Relaxed structures from a DFT study of gaseous Zr(NMe2)(OH)3; name: (dimethylamido)trihydroxozirconium

They can include metastable forms and fragments. An ion may have rearranged or come apart. Learned potentials proposed many of the starting structures.

The neutral form of Zr(NMe2)(OH)3 (2 C, 9 H, 1 N, 3 O and 1 Zr atoms, singlet), relaxed in ωB97X-D3(BJ):
16
pbc="F F F"
Zr -0.64 -0.973 0.648
C 1.779 0.729 -0.242
N 0.343 0.54 -0.281
C -0.343 1.525 -1.095
H 2.251 -0.031 0.4
H 2.047 1.723 0.167
H 2.234 0.652 -1.25
H -0.009 1.493 -2.151
H -1.431 1.348 -1.08
H -0.17 2.553 -0.722
O -0.844 -2.486 -0.565
H -0.727 -2.93 -1.403
O 0.464 -1.51 2.154
H 0.766 -2.018 2.904
O -2.405 -0.301 1.113
H -3.315 -0.313 1.402
